Relaxed surfaces of WNP (P3m1)

Miller indices refer to the conventional cell with roughly a = 3.1 Å, c = 4.4 Å. A slab's termination, or an adsorbate's site, needn't be the most stable one. Unless it was free, the lattice is the bulk crystal's, which may come from another functional.

A (0001) slab (4 N, 4 P and 4 W atoms), relaxed in r2SCAN with the first 6 atoms held:
12
Lattice="3.1034 0 0 -1.5517 2.6876 0 0 0 30.7714" pbc="T T F"
N 0 0 11.796
W 0 1.792 13.007
P 0 0 14.549
N 0 0 16.223
W 0 1.792 17.434
P 0 0 18.975
N 0 0 7.615
W 0 1.792 8.514
P 0 0 10.121
N 0 0 20.641
W 0 1.792 21.866
P 0 0 23.477

A (11-20) slab (20 N, 20 P and 20 W atoms), relaxed in r2SCAN:
60
Lattice="6.9632 0 0 1.3356 6.8339 0 0 0 30.257" pbc="T T F"
P 6.024 0.391 7.526
N 1.712 6.088 7.672
W 1.318 4.179 7.765
P 5.737 5.706 8.613
P 1.708 2.12 8.742
N 2.667 0.835 9.037
W 6.331 2.281 9.041
N 6.792 4.386 9.05
W 3.278 5.712 8.982
W 4.212 0.584 10.433
P 3.775 3.93 10.405
P 6.568 0.525 10.516
N 4.81 2.627 10.516
W 1.393 4.007 10.468
N 1.996 6.071 10.567
N 2.783 0.923 12.01
P 1.707 2.216 12.001
W 6.289 2.27 12.048
N 6.934 4.353 12.034
W 3.496 5.671 12.02
P 5.867 5.651 11.977
W 4.233 0.549 13.571
P 6.595 0.495 13.58
N 4.844 2.621 13.594
P 3.789 3.919 13.573
W 1.425 3.97 13.577
N 2.04 6.042 13.58
N 2.776 0.914 15.128
P 1.715 2.208 15.128
W 6.314 2.258 15.128
N 6.928 4.333 15.128
P 5.864 5.627 15.128
W 3.501 5.678 15.128
W 4.233 0.549 16.686
P 6.595 0.495 16.677
N 4.844 2.621 16.663
P 3.789 3.919 16.684
W 1.425 3.97 16.68
N 2.04 6.042 16.677
N 2.783 0.923 18.247
W 6.289 2.27 18.209
N 6.934 4.353 18.223
W 3.496 5.671 18.237
P 1.707 2.216 18.256
P 5.867 5.651 18.28
P 6.568 0.525 19.741
N 4.81 2.627 19.741
N 1.996 6.071 19.69
W 4.212 0.584 19.824
W 1.393 4.007 19.789
P 3.775 3.93 19.852
N 2.667 0.835 21.22
W 6.331 2.281 21.216
N 6.792 4.386 21.207
W 3.278 5.712 21.275
P 1.708 2.12 21.515
P 5.737 5.706 21.644
W 1.318 4.179 22.492
N 1.712 6.088 22.585
P 6.024 0.391 22.731

A (01-12) slab (18 N, 18 P and 18 W atoms), relaxed in r2SCAN with the first 18 atoms held:
54
Lattice="6.2068 0 0 0 6.9632 0 0 0 28.8238" pbc="T T F"
P 1.552 1.651 12.495
P 4.655 1.651 12.495
W 1.552 6.251 12.546
W 4.655 6.251 12.546
N 0 4.79 12.911
N 3.103 4.79 12.911
P 0 3.726 14.204
P 3.103 3.726 14.204
W 0 1.363 14.255
W 3.103 1.363 14.255
N 1.552 6.865 14.62
N 4.655 6.865 14.62
P 1.552 5.801 15.912
P 4.655 5.801 15.912
W 1.552 3.438 15.963
W 4.655 3.438 15.963
N 0 1.976 16.328
N 3.103 1.976 16.328
P 0 2.331 7.145
P 3.104 2.331 7.145
W 0 0.077 7.721
W 3.104 0.077 7.721
N 1.552 5.773 7.944
N 4.655 5.772 7.944
P 1.552 4.471 9.026
P 4.655 4.471 9.026
W 1.552 2.129 9.077
W 4.655 2.129 9.078
N 0 0.711 9.586
N 3.103 0.711 9.586
W 0 4.165 10.815
W 3.103 4.165 10.815
P 0 6.525 10.815
P 3.103 6.525 10.815
N 1.552 2.711 11.189
N 4.655 2.711 11.189
P 3.131 0.91 17.628
P 6.18 0.91 17.628
W 0.003 5.514 17.675
W 3.1 5.514 17.675
N 4.655 4.049 18.026
N 1.552 4.052 18.015
W 1.552 0.593 19.336
P 1.552 2.956 19.25
P 4.655 3.022 19.34
W 4.655 0.604 19.434
N 0.04 6.099 19.815
N 3.063 6.099 19.815
W 0.064 2.638 21.04
W 3.039 2.638 21.04
P 0.479 5.035 21.091
P 2.625 5.035 21.091
N 1.552 1.361 21.258
N 4.655 1.485 21.379

A (01-13) slab (10 N, 10 P and 10 W atoms), relaxed in r2SCAN with the first 10 atoms held:
30
Lattice="3.1034 0 0 -1.5517 9.198 0 0 0 27.4995" pbc="T T F"
W 1.552 6.565 11.739
N 0 5.197 12.369
P 1.552 2.035 12.544
W 0 8.921 13.032
N 1.552 7.553 13.663
P 0 4.391 13.837
W 0 2.079 14.326
N 1.552 0.711 14.956
P 1.552 6.747 15.13
W 1.552 4.435 15.619
P 0.002 1.689 7.184
W 1.55 8.805 8.196
P 1.552 4.217 8.509
N -0.002 7.599 8.626
W 1.553 1.9 9.137
N 0.001 0.603 9.894
P 0 6.513 9.932
W 0 4.203 10.393
N 1.552 2.853 11.074
P 1.552 8.877 11.292
N 0 3.059 16.213
P 0 9.096 16.433
W 0 6.733 16.916
N 1.552 5.372 17.599
P 0 2.297 17.676
W 1.552 9.15 18.278
N 0 7.906 18.623
P 1.552 4.731 19.204
W 1.552 2.314 19.456
N 0 1.224 19.976
